Relaxed structures from a DFT study of the reaction O-H* + AlHMe2 → O-AlMe2* + H2 (first ligand exchange) on α-cristobalite SiO2(101) with 4.9 single silanols per nm²

They can include metastable forms, forms that only their symmetry keeps from distorting, and reference structures, such as a clean host or a free molecule. Many lattices were held, and may come from another functional. Learned potentials proposed many of the starting structures, and made any amorphous part.

A free molecule (1 Al, 2 C and 7 H atoms), relaxed in r2SCAN+rVV10:
10
pbc="F F F"
Al -0.511 -0.423 -0.331
H -1.617 -1.354 -0.997
C -1.004 0.712 1.175
H -2.043 1.053 1.133
H -0.36 1.589 1.284
H -0.91 0.141 2.109
C 1.32 -0.442 -0.998
H 2.033 -0.639 -0.189
H 1.498 -1.178 -1.785
H 1.595 0.541 -1.4

A slab (1 Al, 2 C, 23 H, 64 O and 32 Si atoms), relaxed in r2SCAN+rVV10 with the first 40 atoms held:
122
Lattice="12.8567 0 0 -2.0524 12.6918 0 0 0 25" pbc="T T F"
H 7.08 2.814 6
H 3.353 5.987 6
H -0.375 9.16 6
H 8.755 12.333 6
H 1.73 0.184 6.474
H 10.859 3.357 6.474
H 7.132 6.53 6.474
H 3.405 9.703 6.474
O 5.86 1.102 7.332
O 2.133 4.275 7.332
O 11.262 7.448 7.332
O 7.535 10.621 7.332
Si 6.589 2.542 7.355
Si 2.862 5.715 7.355
Si -0.866 8.888 7.355
Si 8.264 12.061 7.355
Si 2.254 0.294 7.843
O 9.266 0.518 7.774
Si 11.383 3.467 7.843
O 5.539 3.691 7.774
Si 7.656 6.64 7.843
O 1.812 6.864 7.774
Si 3.929 9.813 7.843
O 10.942 10.037 7.774
O 0 2.816 7.898
O 9.129 5.989 7.898
O 5.402 9.162 7.898
O 1.675 12.335 7.898
Si 5.232 0.017 8.345
O 2.383 1.84 8.29
Si 1.505 3.19 8.345
O 11.512 5.013 8.29
Si 10.634 6.363 8.345
O 7.785 8.186 8.29
Si 6.907 9.536 8.345
O 4.058 11.358 8.29
O 7.806 2.577 8.414
O 4.078 5.75 8.414
O 0.351 8.923 8.414
O 9.48 12.096 8.414
Si 9.109 1.719 8.855
O 10.409 2.676 8.867
Si 5.38 4.895 8.857
O 6.683 5.849 8.865
Si 1.65 8.066 8.853
O 2.954 9.021 8.866
Si 10.775 11.237 8.852
O -0.774 12.188 8.868
O 1.522 3.837 9.818
O 10.664 7.009 9.821
O 6.97 10.191 9.811
O 5.214 0.618 9.853
O 10.528 10.655 10.336
O 8.931 1.151 10.361
O 5.199 4.355 10.37
O 1.456 7.493 10.352
O 0.123 2.126 11.241
O 9.235 5.311 11.221
O 5.481 8.496 11.153
Si 6.281 9.903 11.228
Si 4.575 0.398 11.324
Si 0.864 3.568 11.262
Si 9.998 6.741 11.26
O 1.688 11.703 11.333
O 5.247 11.103 11.549
O -0.184 4.753 11.6
O 8.957 7.928 11.598
O 3.626 1.642 11.713
Si 9.423 1.35 11.895
Si 5.682 4.572 11.905
Si 1.928 7.685 11.889
Si 11.038 10.823 11.864
O -0.357 10.158 12.011
O 10.896 0.75 12.14
O 7.15 3.953 12.147
O 3.417 7.102 12.114
O 9.506 2.908 12.301
O 5.805 6.139 12.3
Si 4.956 7.508 12.335
O 2.031 9.245 12.303
O -1.662 12.38 12.264
O 5.779 0.354 12.418
Si 12.455 1.09 12.385
O 2.033 3.633 12.37
Si 8.703 4.305 12.384
O 11.158 6.771 12.386
O 7.41 9.918 12.38
Si 1.149 10.599 12.396
Si -0.391 5.886 12.743
Si 8.728 9.048 12.749
Si 5.072 12.219 12.697
O 8.373 0.53 12.827
Si 3.356 2.813 12.811
O 0.897 6.863 12.826
O 9.997 10.045 12.832
O 4.631 3.808 12.862
O 5.172 8.318 13.747
O -0.159 1.772 13.841
O 8.941 5.024 13.828
O 1.263 11.26 13.866
H 4.973 10.366 13.978
O 4.914 11.336 14.107
H 0.741 1.72 14.197
H 9.845 4.972 14.174
O -0.758 5.182 14.164
H 6.045 8.213 14.157
O 8.357 8.324 14.158
O 2.961 2.236 14.269
H 8.7 7.435 14.309
H -0.335 4.341 14.374
H 1.604 10.745 14.608
H 3.648 1.786 14.792
H 4.581 0.371 14.917
H 5.942 1.506 15.159
H 3.059 9.477 15.35
C 5.364 0.693 15.614
Al 4.312 11.717 15.956
C 3.161 10.122 16.236
H 4.897 1.078 16.528
H 2.146 10.383 16.573
H 5.689 11.773 16.757
H 3.561 9.464 17.015

A slab (1 Al, 2 C, 23 H, 64 O and 32 Si atoms), relaxed in r2SCAN+rVV10 with the first 40 atoms held:
122
Lattice="12.8567 0 0 -2.0524 12.6918 0 0 0 25" pbc="T T F"
H 7.08 2.814 6
H 3.353 5.987 6
H -0.375 9.16 6
H 8.755 12.333 6
H 1.73 0.184 6.474
H 10.859 3.357 6.474
H 7.132 6.53 6.474
H 3.405 9.703 6.474
O 5.86 1.102 7.332
O 2.133 4.275 7.332
O 11.262 7.448 7.332
O 7.535 10.621 7.332
Si 6.589 2.542 7.355
Si 2.862 5.715 7.355
Si -0.866 8.888 7.355
Si 8.264 12.061 7.355
Si 2.254 0.294 7.843
O 9.266 0.518 7.774
Si 11.383 3.467 7.843
O 5.539 3.691 7.774
Si 7.656 6.64 7.843
O 1.812 6.864 7.774
Si 3.929 9.813 7.843
O 10.942 10.037 7.774
O 0 2.816 7.898
O 9.129 5.989 7.898
O 5.402 9.162 7.898
O 1.675 12.335 7.898
Si 5.232 0.017 8.345
O 2.383 1.84 8.29
Si 1.505 3.19 8.345
O 11.512 5.013 8.29
Si 10.634 6.363 8.345
O 7.785 8.186 8.29
Si 6.907 9.536 8.345
O 4.058 11.358 8.29
O 7.806 2.577 8.414
O 4.078 5.75 8.414
O 0.351 8.923 8.414
O 9.48 12.096 8.414
Si 1.65 8.064 8.848
Si 9.106 1.718 8.862
O 10.41 2.674 8.865
Si 5.379 4.892 8.853
O 6.68 5.849 8.866
O 2.95 9.023 8.869
Si 10.783 11.24 8.852
O -0.771 12.196 8.868
O 5.205 0.673 9.816
O 1.526 3.855 9.811
O 10.659 7.017 9.819
O 6.92 10.169 9.827
O 5.194 4.304 10.347
O 1.434 7.474 10.337
O 8.928 1.162 10.371
O 10.628 10.668 10.36
O 0.084 2.186 11.227
Si 0.842 3.619 11.244
O 9.188 5.371 11.232
Si 4.609 0.51 11.298
Si 9.975 6.787 11.257
O 5.423 8.603 11.317
Si 6.244 10 11.283
O 1.799 11.759 11.39
O 3.564 1.695 11.633
O -0.196 4.815 11.564
O 8.968 8.006 11.58
O 5.274 11.255 11.563
Si 9.396 1.381 11.914
Si 5.672 4.57 11.874
Si 1.929 7.664 11.865
Si 11.066 10.899 11.901
O 3.395 7.048 12.085
O 10.879 0.789 12.16
O 7.134 3.948 12.151
O 5.805 6.146 12.181
O 2.054 9.244 12.219
O -0.307 10.305 12.211
O 9.513 2.956 12.271
O -1.664 12.464 12.272
O 5.815 0.591 12.352
Si 12.425 1.163 12.382
O 1.997 3.677 12.371
Si 8.68 4.333 12.379
O 11.135 6.808 12.389
Si 4.924 7.486 12.386
O 7.427 9.995 12.391
Si 1.258 10.621 12.377
Si -0.413 5.922 12.73
Si 8.736 9.115 12.744
Si 3.327 2.845 12.76
O 4.607 3.826 12.844
O 0.869 6.911 12.826
O 10.016 10.112 12.84
Si 5.017 12.321 12.773
O 8.371 0.599 12.885
O -0.171 1.858 13.834
O 8.909 5.04 13.833
O 5.021 8.037 13.9
O 1.573 11.19 13.935
H 0.749 1.859 14.141
O -0.763 5.186 14.139
O 4.613 11.555 14.103
O 2.923 2.193 14.192
H 9.816 5.002 14.171
H 8.655 7.444 14.237
H 5.867 8.365 14.227
O 8.435 8.381 14.16
H -0.394 4.306 14.288
H 0.872 10.972 14.564
H 3.588 1.773 14.754
Al 3.237 11.42 15.161
H 5.205 1.306 15.433
H 3.075 8.88 15.527
C 4.848 0.443 16.014
H 6.358 12.421 15.954
C 3.022 9.767 16.165
H 3.784 0.575 16.254
H 6.567 12.612 16.644
H 2.07 9.728 16.709
H 3.806 9.652 16.923
H 5.367 0.524 16.976

A slab (1 Al, 2 C, 23 H, 64 O and 32 Si atoms), relaxed in r2SCAN+rVV10 with the first 40 atoms held:
122
Lattice="12.8567 0 0 -2.0524 12.6918 0 0 0 25" pbc="T T F"
H 7.08 2.814 6
H 3.353 5.987 6
H -0.375 9.16 6
H 8.755 12.333 6
H 1.73 0.184 6.474
H 10.859 3.357 6.474
H 7.132 6.53 6.474
H 3.405 9.703 6.474
O 5.86 1.102 7.332
O 2.133 4.275 7.332
O 11.262 7.448 7.332
O 7.535 10.621 7.332
Si 6.589 2.542 7.355
Si 2.862 5.715 7.355
Si -0.866 8.888 7.355
Si 8.264 12.061 7.355
Si 2.254 0.295 7.843
O 9.267 0.518 7.774
Si 11.383 3.467 7.843
O 5.539 3.691 7.774
Si 7.656 6.64 7.843
O 1.812 6.864 7.774
Si 3.929 9.813 7.843
O 10.941 10.037 7.774
O 0 2.816 7.898
O 9.129 5.989 7.898
O 5.402 9.162 7.898
O 1.675 12.335 7.898
Si 5.232 0.017 8.345
O 2.383 1.84 8.29
Si 1.505 3.19 8.345
O 11.512 5.013 8.29
Si 10.634 6.363 8.345
O 7.785 8.186 8.29
Si 6.907 9.536 8.345
O 4.058 11.358 8.29
O 7.806 2.577 8.414
O 4.078 5.75 8.414
O 0.351 8.923 8.414
O 9.481 12.096 8.414
Si 5.382 4.894 8.85
Si 1.652 8.065 8.849
Si 9.101 1.717 8.856
O 10.408 2.669 8.865
O 6.68 5.853 8.862
O 2.951 9.025 8.867
Si 10.782 11.238 8.85
O -0.773 12.194 8.867
O 5.215 0.67 9.821
O 1.524 3.804 9.838
O 10.656 7.009 9.823
O 6.936 10.195 9.815
O 5.21 4.322 10.347
O 1.466 7.476 10.343
O 10.616 10.634 10.342
O 8.873 1.145 10.351
O 9.237 5.328 11.248
O 5.436 8.556 11.203
Si 6.245 9.957 11.247
Si 4.565 0.493 11.282
O 0.017 2.218 11.304
Si 0.861 3.601 11.295
Si 9.992 6.761 11.269
O 1.715 11.764 11.313
O 3.565 1.702 11.633
O -0.125 4.849 11.592
O 8.958 7.959 11.6
O 5.232 11.172 11.568
Si 9.374 1.334 11.882
Si 5.69 4.576 11.875
Si 1.951 7.701 11.87
Si 11.05 10.875 11.882
O 10.841 0.697 12.061
O 7.152 3.948 12.139
O 3.42 7.101 12.131
O 5.832 6.153 12.206
O 2.073 9.288 12.188
O -0.328 10.278 12.191
O -1.683 12.443 12.218
O 9.508 2.896 12.272
Si 1.223 10.636 12.348
O 5.757 0.494 12.369
Si 12.369 1.114 12.381
O 2.007 3.615 12.435
Si 8.705 4.293 12.389
O 11.156 6.812 12.393
Si 4.966 7.504 12.352
O 7.397 9.954 12.381
Si -0.374 5.955 12.75
Si 8.719 9.09 12.738
Si 4.99 12.281 12.725
Si 3.375 2.821 12.812
O 4.611 3.861 12.825
O 0.891 6.965 12.841
O 9.989 10.092 12.816
O 8.339 0.544 12.853
O 8.944 4.975 13.847
O 5.191 8.198 13.809
O 12.571 1.72 13.871
O 1.537 11.222 13.889
H 2.491 11.369 14.085
O 4.532 11.525 14.102
H 9.846 4.921 14.195
O -0.726 5.239 14.167
H 6.09 8.14 14.166
O 8.362 8.392 14.164
O 3.321 2.18 14.282
H 4.936 10.673 14.31
H 0.298 1.191 14.447
H -0.225 4.455 14.419
H 8.805 7.566 14.39
H 2.67 1.488 14.513
H -1.27 9.774 14.805
H 1.674 0.26 14.914
Al 0.439 11.625 15.469
C -0.692 10.048 15.693
H -0.093 9.172 15.972
H 4.49 0.279 16.386
H -1.419 10.2 16.5
C 1.864 12.099 16.718
H 2.576 11.279 16.874
H 1.462 12.348 17.706
